Relaxed point defects in InLiMgTe3 (P1)

Each is one defect in a periodic cell, named by the atoms that it adds and removes. Nearby atoms may have rearranged, and its site needn't be the most stable one. Unless it was free, the lattice is the bulk crystal's, which may come from another functional.

Mg in place of one Te atom (In12Li12Mg13Te35, charge +4), relaxed in r2SCAN:
72
Lattice="13.7215 -0.0076 0.0009 0.001 -0.0007 14.9259 -6.8564 -11.8353 -7.4628" pbc="T T T"
Li 2.286 -10.519 -5.46
Te -4.863 -9.037 -4.652
Te -0.144 -9.188 -4.562
Te 4.409 -9.228 -4.488
Mg -2.647 -10.32 -3.912
In 6.669 -10.55 -3.735
In 0.027 -6.412 -3.706
Mg 4.513 -6.603 -3.634
Li 9.107 -6.514 -3.598
Mg 0.033 -11.694 -3.131
Te -2.056 -10.65 -1.026
Te 6.886 -10.589 -0.894
Te 4.523 -6.619 -0.871
Te 9.247 -6.58 -0.861
Te 0.08 -6.373 -0.815
Te 2.321 -2.688 -0.805
Te 6.929 -2.65 -0.799
Te 11.392 -2.488 -0.814
In 6.817 -5.373 -0.072
Mg -4.632 -9.203 0.034
In 0.087 -1.31 0.003
Mg -2.31 -5.069 0.125
Mg 4.559 -1.379 0.069
Li 4.901 -9.056 0.178
Li 9.118 -1.295 0.231
Li 2.47 -5.214 0.25
In -0.62 -8.717 0.363
Te 4.502 -9.27 2.82
Te -4.572 -9.25 2.813
Te 6.822 -5.53 2.806
Te -2.346 -5.22 2.913
Te 2.328 -5.217 2.948
Te 0.057 -1.348 2.863
Te 4.711 -1.243 2.943
Te -0.02 -9.162 2.991
Te 9.052 -1.251 3.174
In 6.78 -10.524 3.723
In 6.894 -2.988 3.746
Mg -2.365 -10.566 3.836
Li 9.181 -6.66 3.796
In 0.026 -6.384 3.846
Mg 4.447 -6.72 3.918
Li 2.347 -2.622 3.869
Mg 11.494 -2.613 3.883
Li 2.402 -10.589 3.97
Te 9.153 -6.487 6.549
Te 6.747 -10.478 6.571
Te 2.359 -2.681 6.584
Te 6.879 -2.608 6.573
Te 11.54 -2.628 6.644
Te -2.419 -10.521 6.654
Te 2.238 -10.547 6.732
Te 4.532 -6.595 6.673
Te 0.009 -6.519 6.687
In -0.046 -9.223 7.385
Mg -4.728 -9.095 7.479
In 6.796 -5.356 7.541
Mg -2.306 -5.234 7.612
Li 2.349 -5.237 7.597
In 0.155 -1.396 7.584
Li 4.516 -9.138 7.652
Li 9.247 -1.784 7.736
Mg 4.529 -1.486 7.679
Te 2.303 -5.236 10.332
Te 9.161 -1.25 10.343
Te -2.353 -5.26 10.403
Te 6.842 -5.253 10.368
Te 0.068 -1.382 10.407
Te 4.578 -1.345 10.425
In 6.941 -2.586 11.262
Mg 11.389 -2.597 11.3
Li 2.334 -2.695 11.39

Mg in place of one Te atom (In12Li12Mg13Te35, charge -2), relaxed in r2SCAN:
72
Lattice="13.7215 -0.0076 0.0009 0.001 -0.0007 14.9259 -6.8564 -11.8353 -7.4628" pbc="T T T"
Li 2.195 -10.588 -5.353
Te -4.606 -9.164 -4.591
Te 4.467 -9.288 -4.473
Te -0.131 -9.14 -4.526
Mg -2.406 -10.654 -3.66
In 6.844 -10.5 -3.663
Li 9.158 -6.578 -3.633
In -0.031 -6.417 -3.623
Mg 4.383 -6.633 -3.532
Mg 3.148 -11.171 -2.228
Te 6.799 -2.739 -1.141
Te -2.229 -10.557 -0.879
Te 9.115 -6.593 -0.906
Te -0.086 -6.533 -0.855
Te 2.246 -2.683 -0.875
Te 6.88 -10.508 -0.815
Te 4.372 -6.781 -0.798
Te 11.315 -2.518 -0.76
In 0.704 -9.516 -0.232
In 6.667 -5.361 -0.086
Li 4.418 -9.448 0.044
Mg -4.462 -9.209 0.041
Mg -2.348 -5.21 0.036
In 0.025 -1.351 0.029
Mg 4.578 -1.413 -0.03
Li 2.206 -5.275 0.099
Li 8.877 -1.401 0.269
Te 6.805 -5.26 2.697
Te 4.566 -1.304 2.709
Te 4.466 -9.25 2.827
Te 0.017 -9.21 2.888
Te -4.617 -9.143 2.858
Te -2.337 -5.256 2.856
Te 2.269 -5.24 2.87
Te 0.053 -1.335 2.896
Te 9.112 -1.258 3.12
In 6.774 -10.459 3.717
In 0.007 -6.572 3.709
Mg 4.581 -6.592 3.698
Li 9.025 -6.514 3.734
Mg -2.299 -10.405 3.79
Li 2.41 -2.624 3.772
Mg 11.401 -2.623 3.756
Li 2.25 -10.333 4.131
In 6.687 -2.718 4.325
Te 4.556 -6.58 6.52
Te -2.407 -10.486 6.609
Te 6.731 -10.483 6.606
Te -0.059 -6.485 6.603
Te 9.081 -6.52 6.571
Te 2.35 -2.695 6.557
Te 11.449 -2.602 6.592
Te 2.148 -10.555 6.855
Mg -4.685 -9.143 7.54
In -0.108 -9.134 7.541
Li 2.33 -5.288 7.502
In 0.109 -1.389 7.483
Li 4.429 -9.122 7.601
Mg -2.361 -5.208 7.562
Te 6.955 -2.525 7.577
In 6.736 -5.338 7.653
Mg 4.421 -1.259 7.705
Li 9.437 -1.062 7.772
Te 2.254 -5.274 10.251
Te -2.366 -5.152 10.351
Te 0.034 -1.332 10.359
Te 6.776 -5.468 10.477
Te 4.369 -1.21 10.499
Te 9.269 -1.001 10.518
In 6.903 -2.549 10.596
Li 2.255 -2.736 11.334
Mg 11.369 -2.527 11.347

Mg in place of one Te atom (In12Li12Mg13Te35, charge +3, atomic moments summing to 0.5 μB), relaxed in r2SCAN:
72
Lattice="13.7215 -0.0076 0.0009 0.001 -0.0007 14.9259 -6.8564 -11.8353 -7.4628" pbc="T T T"
Li 2.246 -10.484 -5.411
Te -4.86 -9.043 -4.652
Te -0.21 -9.169 -4.589
Te 4.399 -9.229 -4.443
Mg -2.688 -10.374 -3.831
In 6.674 -10.547 -3.715
Mg 4.504 -6.587 -3.617
Li 9.129 -6.505 -3.602
In 0.023 -6.414 -3.617
Mg 0.026 -11.631 -3.127
Te -1.957 -10.736 -1.095
Te 6.958 -10.572 -0.877
Te 4.527 -6.588 -0.854
Te 9.269 -6.554 -0.862
Te 0.099 -6.463 -0.799
Te 2.313 -2.706 -0.819
Te 6.936 -2.642 -0.842
Te 11.374 -2.426 -0.812
In 6.838 -5.36 -0.082
Mg -4.465 -9.23 -0.019
Mg -2.196 -5.04 0.034
Mg 4.561 -1.412 0.05
In 0.097 -1.301 -0.012
Li 4.934 -9.035 0.17
Li 2.409 -5.234 0.262
Li 9.083 -1.274 0.262
In -1.363 -8.418 0.642
Te -4.515 -9.276 2.786
Te 4.53 -9.295 2.813
Te 6.858 -5.524 2.804
Te -2.28 -5.238 2.854
Te 0.049 -1.342 2.854
Te 4.713 -1.273 2.901
Te 0.06 -9.189 2.984
Te 2.339 -5.226 2.969
Te 9.028 -1.253 3.187
In 6.831 -10.514 3.708
Mg -2.259 -10.541 3.85
Li 9.239 -6.665 3.753
In 6.864 -2.982 3.772
Mg 4.474 -6.731 3.883
In 0.061 -6.476 3.856
Li 2.344 -2.626 3.866
Mg 11.486 -2.638 3.858
Li 2.416 -10.58 4.012
Te 9.178 -6.502 6.532
Te 6.771 -10.468 6.564
Te 2.322 -2.748 6.586
Te 6.849 -2.666 6.6
Te 11.51 -2.605 6.63
Te -2.414 -10.548 6.66
Te 4.554 -6.644 6.651
Te -0.003 -6.507 6.701
Te 2.242 -10.532 6.774
In -0.061 -9.211 7.394
Mg -4.697 -9.106 7.484
In 6.807 -5.391 7.525
Li 2.367 -5.3 7.6
Mg -2.308 -5.212 7.621
Mg 4.482 -1.451 7.608
In 0.15 -1.403 7.569
Li 4.531 -9.157 7.696
Li 9.209 -1.727 7.712
Te 2.29 -5.257 10.328
Te 9.158 -1.236 10.333
Te 6.845 -5.271 10.356
Te -2.337 -5.236 10.407
Te 0.074 -1.383 10.398
Te 4.574 -1.325 10.379
In 6.924 -2.585 11.212
Mg 11.384 -2.576 11.302
Li 2.355 -2.706 11.365

Mg in place of one Te atom (In12Li12Mg13Te35, charge -1, atomic moments summing to 0.4 μB), relaxed in r2SCAN:
72
Lattice="13.7215 -0.0076 0.0009 0.001 -0.0007 14.9259 -6.8564 -11.8353 -7.4628" pbc="T T T"
Li 2.207 -10.587 -5.462
Te -4.64 -9.158 -4.605
Te -0.105 -9.182 -4.522
Te 4.41 -9.294 -4.366
Mg -2.435 -10.656 -3.698
In 6.837 -10.533 -3.676
Li 9.177 -6.58 -3.623
In -0.004 -6.447 -3.637
Mg 4.393 -6.582 -3.519
Mg 2.875 -10.955 -2.396
Te 6.83 -2.703 -1.129
Te -2.289 -10.574 -0.898
Te -0.039 -6.626 -0.853
Te 9.123 -6.586 -0.897
Te 2.25 -2.722 -0.879
Te 6.864 -10.53 -0.825
Te 4.394 -6.677 -0.787
Te 11.343 -2.58 -0.735
In 0.576 -9.582 -0.373
In 6.711 -5.303 -0.052
Mg 4.571 -1.41 -0.074
In 0.044 -1.372 0.018
Mg -4.502 -9.184 0.063
Mg -2.313 -5.276 0.064
Li 4.631 -9.206 0.152
Li 2.202 -5.277 0.154
Li 8.914 -1.38 0.239
Te 0.039 -9.205 2.727
Te 6.828 -5.235 2.73
Te 4.536 -1.294 2.662
Te 4.487 -9.242 2.868
Te -4.613 -9.144 2.872
Te -2.328 -5.246 2.877
Te 2.297 -5.235 2.904
Te 0.045 -1.348 2.886
Te 9.08 -1.188 3.202
In 6.79 -10.472 3.739
Mg -2.261 -10.395 3.735
In 0.027 -6.577 3.678
Mg 4.608 -6.584 3.734
Li 9.037 -6.511 3.751
Li 2.409 -2.612 3.776
Mg 11.389 -2.595 3.761
Li 2.225 -10.332 4.063
In 6.6 -2.692 4.349
Te -2.382 -10.479 6.566
Te 6.738 -10.503 6.62
Te 4.561 -6.597 6.553
Te -0.059 -6.511 6.576
Te 9.089 -6.512 6.578
Te 2.34 -2.695 6.561
Te 11.448 -2.57 6.598
Te 2.162 -10.54 6.795
Mg -4.668 -9.147 7.514
In -0.096 -9.149 7.536
Li 2.319 -5.297 7.478
In 0.113 -1.4 7.512
Li 4.424 -9.136 7.61
Mg -2.351 -5.2 7.55
Te 6.921 -2.539 7.607
In 6.744 -5.355 7.67
Mg 4.399 -1.276 7.736
Li 9.383 -1.263 7.869
Te 2.259 -5.277 10.23
Te -2.34 -5.186 10.348
Te 0.032 -1.341 10.372
Te 6.798 -5.471 10.494
Te 4.372 -1.216 10.524
In 6.899 -2.559 10.632
Te 9.279 -1.038 10.558
Li 2.251 -2.751 11.332
Mg 11.383 -2.57 11.374

In in place of one Te atom (In13Li12Mg12Te35, charge +1), relaxed in r2SCAN:
72
Lattice="13.7215 -0.0076 0.0009 0.001 -0.0007 14.9259 -6.8564 -11.8353 -7.4628" pbc="T T T"
Li 2.21 -10.506 -5.397
Te -4.615 -9.163 -4.593
Te -0.099 -9.174 -4.556
Te 4.474 -9.21 -4.424
In 6.836 -10.514 -3.712
Mg -2.383 -10.55 -3.608
Li 9.13 -6.551 -3.632
In 0.009 -6.455 -3.617
Mg 4.46 -6.51 -3.572
In 3.19 -11.044 -2.02
Te 9.076 -6.543 -0.868
Te 2.271 -2.677 -0.881
Te -2.297 -10.5 -0.839
Te 6.834 -10.526 -0.849
Te -0.051 -6.63 -0.841
Te 4.435 -6.539 -0.806
Te 6.853 -2.583 -0.832
Te 11.368 -2.586 -0.798
In 0.574 -9.549 -0.275
Mg -2.302 -5.262 0.047
In 6.737 -5.273 0.029
In 0.042 -1.352 -0.007
Mg -4.552 -9.174 0.083
Li 2.161 -5.241 0.132
Mg 4.475 -1.333 0.058
Li 9.115 -1.274 0.181
Li 4.913 -8.934 0.302
Te 0.035 -9.259 2.787
Te -4.623 -9.185 2.885
Te 4.454 -9.236 2.914
Te -2.324 -5.312 2.851
Te 6.824 -5.274 2.889
Te 2.261 -5.242 2.875
Te 0.011 -1.34 2.865
Te 4.499 -1.322 2.863
Te 9.138 -1.267 3.048
Mg -2.272 -10.484 3.71
In 0.025 -6.628 3.683
In 6.765 -10.47 3.771
Li 9.131 -6.574 3.813
Mg 11.436 -2.715 3.768
In 6.792 -2.605 3.785
Mg 4.466 -6.603 3.858
Li 2.27 -2.697 3.875
Li 2.205 -10.476 4.028
Te -2.401 -10.501 6.561
Te 6.738 -10.484 6.637
Te 4.498 -6.604 6.639
Te -0.057 -6.521 6.562
Te 9.096 -6.507 6.599
Te 2.258 -2.708 6.611
Te 6.79 -2.57 6.634
Te 11.428 -2.597 6.585
Te 2.192 -10.496 6.788
In -0.103 -9.155 7.511
Mg -4.67 -9.144 7.529
In 6.728 -5.285 7.507
In 0.059 -1.374 7.548
Li 4.456 -9.147 7.63
Li 2.266 -5.295 7.561
Mg -2.324 -5.227 7.571
Mg 4.412 -1.28 7.557
Li 9.142 -1.737 7.781
Te 2.256 -5.245 10.287
Te 6.822 -5.265 10.359
Te -2.339 -5.226 10.359
Te -0.024 -1.334 10.388
Te 4.5 -1.322 10.365
Te 9.112 -1.212 10.398
In 6.849 -2.564 11.226
Li 2.269 -2.693 11.307
Mg 11.329 -2.606 11.319

In in place of one Te atom (In13Li12Mg12Te35, charge +5), loosely relaxed in r2SCAN:
72
Lattice="13.7215 -0.0076 0.0009 0.001 -0.0007 14.9259 -6.8564 -11.8353 -7.4628" pbc="T T T"
Li 2.231 -10.678 -5.538
Te -4.429 -9.05 -4.666
Te 0.067 -9.213 -4.549
Te 4.545 -9.392 -4.24
In 0.014 -6.486 -3.817
Mg -2.243 -10.486 -3.684
In 7.172 -10.376 -3.625
Li 9.112 -6.492 -3.613
Mg 4.403 -6.442 -3.45
Te 0.049 -6.461 -0.916
Te 9.095 -6.489 -0.868
Te -2.395 -10.52 -0.834
Te 6.892 -10.451 -0.817
Te 2.254 -2.671 -0.756
Te 6.82 -2.584 -0.792
Te 11.403 -2.533 -0.838
Te 4.441 -6.528 -0.733
Li 9.102 -1.199 -0.209
In 0.039 -1.249 -0.077
Mg -2.317 -5.161 -0.017
In 6.742 -5.258 0.08
Mg 4.478 -1.318 0.118
Mg -4.626 -9.041 0.191
Li 4.819 -8.975 0.224
In -0.64 -8.779 0.346
Li 2.291 -5.201 0.288
Te -2.282 -5.685 2.749
Te 9.161 -1.646 2.736
Te 0.084 -9.339 2.935
Te -4.595 -9.21 2.95
Te 4.493 -9.229 2.856
Te 6.811 -5.308 2.93
Te 4.506 -1.276 2.925
Te -0.146 -1.244 2.868
Te 2.324 -5.241 2.977
Mg 11.466 -3.17 3.607
In 6.761 -10.482 3.744
Mg -2.334 -10.582 3.819
In 0.144 -6.619 3.823
Li 9.063 -6.621 3.822
Li 2.24 -2.659 3.856
In 6.693 -2.686 3.875
Li 2.468 -10.658 3.974
Mg 4.503 -6.67 3.954
In 11.056 -0.189 4.209
Te 11.451 -2.191 6.339
Te 9.031 -6.431 6.55
Te -2.387 -10.485 6.623
Te 6.738 -10.412 6.611
Te -0.056 -6.432 6.646
Te 2.326 -2.662 6.57
Te 2.196 -10.375 6.693
Te 4.47 -6.637 6.735
Te 6.817 -2.556 6.675
Mg -4.661 -9.078 7.438
In -0.11 -9.117 7.513
Li 4.472 -9.184 7.632
Mg -2.419 -5.318 7.573
In 6.671 -5.274 7.565
Li 2.306 -5.22 7.591
In 0.221 -1.281 7.571
Mg 4.468 -1.363 7.695
Li 9.15 -1.769 7.796
Te -2.352 -5.22 10.324
Te 2.27 -5.188 10.319
Te 6.78 -5.341 10.403
Te -0.005 -1.34 10.369
Te 9.089 -1.332 10.397
Te 4.486 -1.379 10.45
In 6.828 -2.647 11.291
Mg 11.361 -2.605 11.291
Li 2.233 -2.673 11.427

In in place of one Te atom (In13Li12Mg12Te35, charge -1), relaxed in r2SCAN:
72
Lattice="13.7215 -0.0076 0.0009 0.001 -0.0007 14.9259 -6.8564 -11.8353 -7.4628" pbc="T T T"
Li 2.311 -10.375 -5.349
Te -4.568 -9.083 -4.597
Te -0.102 -9.145 -4.56
Te 4.622 -9.149 -4.494
In 6.934 -10.509 -3.724
Li 9.074 -6.485 -3.658
Mg -2.388 -10.54 -3.603
Mg 4.518 -6.495 -3.606
In -0.014 -6.437 -3.613
In 3.411 -10.755 -1.933
Te 9.108 -6.558 -0.89
Te 2.3 -2.692 -0.936
Te -2.248 -10.545 -0.838
Te 6.965 -10.542 -0.85
Te 4.451 -6.653 -0.846
Te -0.073 -6.594 -0.829
Te 11.348 -2.524 -0.779
Te 6.9 -2.612 -0.53
In 0.603 -9.549 -0.258
In 0.079 -1.374 -0.008
Mg -4.452 -9.175 0.085
In 6.726 -5.431 0.143
Li 2.208 -5.276 0.081
Mg -2.323 -5.212 0.055
Li 4.816 -9.114 0.23
Mg 4.421 -1.321 0.18
Li 9.183 -1.235 0.518
In 6.942 -2.594 2.722
Te -0.009 -9.241 2.82
Te 2.228 -5.297 2.843
Te 4.381 -9.391 2.894
Te -4.593 -9.212 2.888
Te 6.748 -5.606 2.924
Te -2.362 -5.184 2.871
Te 0.099 -1.342 2.866
Te 4.317 -1.249 2.918
Te 9.327 -0.884 3.427
Mg -2.284 -10.58 3.687
In 6.767 -10.469 3.748
In -0.048 -6.598 3.685
Mg 4.386 -6.753 3.835
Li 9.142 -6.598 3.814
Mg 11.466 -2.556 3.834
Li 2.293 -2.773 3.919
Li 2.145 -10.581 4.056
Te 6.812 -2.658 6.292
Te -2.399 -10.526 6.548
Te 6.783 -10.501 6.625
Te 4.494 -6.673 6.616
Te -0.084 -6.515 6.572
Te 9.097 -6.512 6.596
Te 2.309 -2.75 6.653
Te 11.44 -2.554 6.661
Te 2.168 -10.543 6.832
In 6.689 -5.183 7.405
In -0.12 -9.161 7.509
Mg -4.64 -9.123 7.528
Mg 4.615 -1.4 7.463
Li 4.484 -9.194 7.583
Li 2.289 -5.352 7.553
Mg -2.36 -5.202 7.572
In 0.119 -1.4 7.568
Li 8.955 -1.807 7.735
Te 2.257 -5.27 10.291
Te 6.802 -5.266 10.275
Te 4.564 -1.364 10.282
Te -2.348 -5.183 10.366
Te 0.012 -1.346 10.413
Te 9.064 -1.258 10.375
Li 2.344 -2.68 11.24
Mg 11.308 -2.542 11.306
In 6.844 -2.638 11.442

In in place of one Te atom (In13Li12Mg12Te35, charge -3), loosely relaxed in r2SCAN:
72
Lattice="13.7215 -0.0076 0.0009 0.001 -0.0007 14.9259 -6.8564 -11.8353 -7.4628" pbc="T T T"
Li 2.289 -10.549 -5.445
Te -4.462 -9.232 -4.643
Te 4.627 -9.206 -4.623
In 6.905 -10.491 -3.778
Te 0.416 -9.483 -3.718
Mg 4.563 -6.611 -3.558
Li 9.165 -6.616 -3.639
Mg -2.196 -10.534 -3.518
In 0.138 -6.638 -3.449
In 2.475 -10.833 -1.919
Te 6.761 -10.573 -0.89
Te 2.251 -2.781 -0.927
Te 11.413 -2.612 -0.887
Te 4.47 -6.715 -0.767
Te 9.043 -6.479 -0.836
Te 6.777 -2.601 -0.827
Te -2.57 -10.405 -0.748
Te -0.078 -6.574 -0.667
In 0.312 -9.548 -0.127
Mg 4.387 -1.273 -0.051
Li 9.118 -1.18 -0.104
In 0.067 -1.367 -0.035
Li 4.469 -9.328 0.111
Mg -4.788 -9.084 0.128
Li 2.241 -5.333 0.133
In 6.674 -5.271 0.107
Mg -2.342 -5.218 0.129
Te 9.391 -1.385 2.656
Te 2.288 -5.27 2.842
Te 0.131 -1.37 2.848
Te 4.599 -1.243 2.755
Te 4.412 -9.287 2.857
Te -0.03 -9.22 2.885
Te -4.72 -9.141 2.905
Te -2.345 -5.296 2.909
Te 6.785 -5.194 2.97
Mg -2.353 -10.537 3.62
In 7.009 -2.406 3.636
In 6.707 -10.506 3.781
In 0.025 -6.575 3.795
Li 2.44 -2.716 3.843
Mg 11.523 -2.689 3.809
Mg 4.429 -6.657 3.933
Li 9.104 -6.541 3.987
Li 2.151 -10.5 4.167
Te 7.219 -1.254 6.188
Te -2.706 -10.605 6.334
Te 6.625 -10.506 6.638
Te 4.552 -6.748 6.623
Te -0.033 -6.509 6.559
Te 2.482 -2.77 6.612
Te 11.553 -2.637 6.616
Te 8.97 -6.393 6.709
Te 1.773 -10.417 6.87
Li 4.186 -9.261 7.446
Mg -4.724 -9.055 7.437
In 6.437 -4.622 7.413
Mg 4.686 -1.262 7.439
Li 2.33 -5.466 7.519
Mg -2.324 -5.346 7.492
In 0.235 -1.418 7.46
Li 9.369 -1.516 7.808
In -0.669 -9.077 8.074
Te 4.639 -1.389 10.246
Te 2.308 -5.359 10.331
Te 0.058 -1.366 10.333
Te -2.192 -5.428 10.356
Te 6.866 -5.386 10.428
Te 9.193 -1.32 10.496
Mg 11.452 -2.78 11.236
Li 2.377 -2.742 11.235
In 6.91 -2.746 11.242

In in place of one Te atom (In13Li12Mg12Te35, charge +4, atomic moments summing to 0.6 μB), loosely relaxed in r2SCAN:
72
Lattice="13.7215 -0.0076 0.0009 0.001 -0.0007 14.9259 -6.8564 -11.8353 -7.4628" pbc="T T T"
Li 2.335 -10.61 -5.505
Te -4.429 -9.055 -4.65
Te 0.075 -9.238 -4.548
Te 4.605 -9.204 -4.494
In 7.073 -10.358 -3.76
In 0.013 -6.509 -3.808
Mg -2.249 -10.518 -3.711
Mg 4.448 -6.477 -3.556
Li 9.099 -6.504 -3.599
In 4.062 -11.69 -2.806
Te 6.773 -10.554 -0.913
Te -2.438 -10.544 -0.852
Te 0.044 -6.48 -0.9
Te 9.085 -6.541 -0.857
Te 4.461 -6.541 -0.809
Te 2.239 -2.689 -0.776
Te 6.836 -2.584 -0.803
Te 11.389 -2.558 -0.838
Li 9.115 -1.249 -0.073
Mg -2.333 -5.181 0.004
In 0.021 -1.304 0.011
Mg -4.729 -9.126 0.137
In 6.739 -5.264 0.053
Mg 4.468 -1.346 0.103
Li 4.891 -8.921 0.279
In -0.696 -8.79 0.341
Li 2.323 -5.218 0.27
Te -2.302 -5.529 2.787
Te 0.035 -9.296 2.94
Te -4.619 -9.213 2.904
Te 4.5 -9.214 2.888
Te 6.82 -5.289 2.904
Te 9.169 -1.482 2.853
Te 4.501 -1.309 2.907
Te -0.146 -1.233 2.912
Te 2.306 -5.237 2.965
Mg 11.426 -2.982 3.686
Mg -2.362 -10.574 3.813
In 6.761 -10.502 3.762
In 0.092 -6.561 3.831
Li 9.08 -6.611 3.815
Li 2.196 -2.635 3.833
In 6.752 -2.649 3.828
Mg 4.506 -6.632 3.94
Li 2.438 -10.636 3.967
Te 11.51 -2.594 6.496
Te -2.391 -10.509 6.619
Te 6.762 -10.467 6.62
Te 9.068 -6.476 6.557
Te 2.352 -2.658 6.555
Te 6.854 -2.558 6.647
Te 2.206 -10.448 6.696
Te 4.474 -6.582 6.712
Te -0.045 -6.49 6.661
In -0.087 -9.166 7.505
Li 4.487 -9.16 7.523
Mg -4.659 -9.101 7.466
In 6.722 -5.278 7.529
In 0.159 -1.397 7.546
Mg -2.383 -5.256 7.575
Li 2.288 -5.209 7.597
Mg 4.502 -1.386 7.677
Li 9.221 -1.857 7.783
Te 2.257 -5.18 10.331
Te -2.359 -5.262 10.356
Te 6.815 -5.289 10.371
Te 4.506 -1.371 10.434
Te 0.004 -1.349 10.362
Te 9.129 -1.304 10.373
In 6.868 -2.612 11.273
Mg 11.376 -2.631 11.286
Li 2.244 -2.665 11.417

In in place of one Li atom (In13Li11Mg12Te36, charge +2), loosely relaxed in r2SCAN:
72
Lattice="13.7215 -0.0076 0.0009 0.001 -0.0007 14.9259 -6.8564 -11.8353 -7.4628" pbc="T T T"
Te -4.577 -9.179 -4.596
Te -0.005 -9.222 -4.58
Te 4.53 -9.219 -4.569
Mg -2.316 -10.565 -3.686
In 6.88 -10.553 -3.715
In 0.003 -6.516 -3.694
Li 2.232 -10.608 -3.616
Li 9.139 -6.573 -3.641
Mg 4.473 -6.513 -3.605
Te -2.344 -10.503 -0.869
Te 2.259 -10.54 -0.924
Te 6.769 -10.5 -0.883
Te 4.501 -6.62 -0.854
Te -0.029 -6.532 -0.857
Te 9.107 -6.548 -0.884
Te 2.285 -2.638 -0.906
Te 6.871 -2.599 -0.87
Te 11.382 -2.599 -0.879
In 0.071 -9.235 -0.015
In 6.75 -5.301 -0.003
Mg -4.64 -9.164 0.068
Li 4.421 -9.211 0.06
Mg -2.34 -5.228 0.077
Li 2.301 -5.244 0.084
In 0.017 -1.451 0.052
Mg 4.518 -1.363 0.082
Li 9.146 -1.309 0.129
Te 4.5 -9.23 2.823
Te 2.281 -5.25 2.842
Te 9.153 -1.316 2.843
Te -4.596 -9.196 2.876
Te -0.008 -9.236 2.852
Te -2.33 -5.269 2.868
Te 6.833 -5.295 2.853
Te 0.001 -1.379 2.887
Te 4.538 -1.35 2.871
In 6.771 -10.497 3.627
Mg -2.316 -10.562 3.727
Mg 4.502 -6.631 3.722
In 0.015 -6.543 3.695
In 6.892 -2.608 3.726
Li 2.302 -10.534 3.779
Li 9.126 -6.577 3.768
Li 2.303 -2.699 3.836
Mg 11.352 -2.653 3.828
Te -2.3 -10.52 6.575
Te 2.253 -10.531 6.575
Te 6.818 -10.526 6.578
Te 9.125 -6.555 6.552
Te -0.032 -6.525 6.566
Te 4.513 -6.547 6.588
Te 2.295 -2.672 6.564
Te 6.858 -2.617 6.589
Te 11.382 -2.584 6.621
In -0.002 -9.151 7.527
In 6.85 -5.26 7.528
Mg -2.326 -5.202 7.546
In 0.044 -1.369 7.452
Mg 4.503 -1.341 7.532
In 4.48 -9.174 7.553
Mg -4.571 -9.142 7.552
Li 2.221 -5.222 7.575
Li 9.118 -1.223 7.572
Te -2.335 -5.275 10.332
Te 2.256 -5.256 10.286
Te 6.839 -5.299 10.346
Te 0.021 -1.352 10.316
Te 4.536 -1.364 10.328
Te 9.147 -1.286 10.322
In 6.898 -2.583 11.203
Mg 11.377 -2.632 11.231
Li 2.288 -2.694 11.282

In in place of one Mg atom (In13Li12Mg11Te36, charge -1), relaxed in r2SCAN:
72
Lattice="13.7215 -0.0076 0.0009 0.001 -0.0007 14.9259 -6.8564 -11.8353 -7.4628" pbc="T T T"
Te 0.009 -9.301 -4.604
Te 4.578 -9.255 -4.642
Te -4.545 -9.284 -4.335
In 6.808 -10.549 -3.681
In 0.042 -6.613 -3.746
Mg 4.535 -6.648 -3.698
Mg -2.277 -10.623 -3.62
Li 2.352 -10.572 -3.629
Li 9.107 -6.652 -3.6
Te 2.288 -10.531 -0.902
Te -0.01 -6.588 -0.883
Te 4.501 -6.6 -0.92
Te 11.348 -2.706 -0.899
Te 6.836 -2.552 -0.882
Te -2.343 -10.468 -0.803
Te 6.746 -10.488 -0.817
Te 9.056 -6.53 -0.844
Te 2.283 -2.724 -0.843
In 0.092 -9.273 0.045
Mg -2.32 -5.294 0.043
In 6.685 -5.235 -0.003
In -0.016 -1.455 -0.008
Mg 4.454 -1.255 0.03
Mg -4.682 -9.158 0.071
Li 4.434 -9.165 0.075
Li 2.307 -5.3 0.113
Li 9.146 -1.271 0.097
Te 4.502 -9.224 2.813
Te -2.244 -5.337 2.819
Te 6.791 -5.281 2.828
Te 4.553 -1.37 2.84
Te -4.655 -9.294 2.872
Te -0.01 -9.291 2.903
Te 2.313 -5.298 2.868
Te -0.031 -1.398 2.865
Te 9.174 -1.35 2.856
Li 9.121 -6.627 3.539
Mg -2.357 -10.555 3.847
In 6.697 -10.582 3.757
In 0.067 -6.597 3.766
Li 2.279 -2.696 3.812
Mg 11.358 -2.728 3.839
In 6.901 -2.601 3.766
Li 2.326 -10.583 3.873
Mg 4.523 -6.66 3.871
Te 9.221 -5.639 6.067
Te 6.681 -10.676 6.555
Te 2.254 -10.561 6.587
Te -2.488 -10.403 6.646
Te 0.031 -6.592 6.614
Te 4.651 -6.629 6.635
Te 2.31 -2.664 6.566
Te 11.482 -2.548 6.631
Te 6.769 -2.408 6.607
In -0.004 -9.329 7.442
In 6.837 -5.127 7.389
Li 4.467 -9.257 7.533
Li 2.386 -5.282 7.51
Mg -2.22 -5.17 7.53
In 0.089 -1.326 7.487
Li 9.153 -1.245 7.529
In 8.711 -8.52 7.568
Mg 4.428 -1.279 7.597
Te -2.336 -5.376 10.314
Te 2.285 -5.298 10.272
Te 6.878 -5.298 10.261
Te 0.008 -1.416 10.34
Te 9.166 -1.327 10.286
Te 4.525 -1.362 10.391
Mg 11.367 -2.718 11.219
In 6.912 -2.622 11.188
Li 2.275 -2.754 11.343
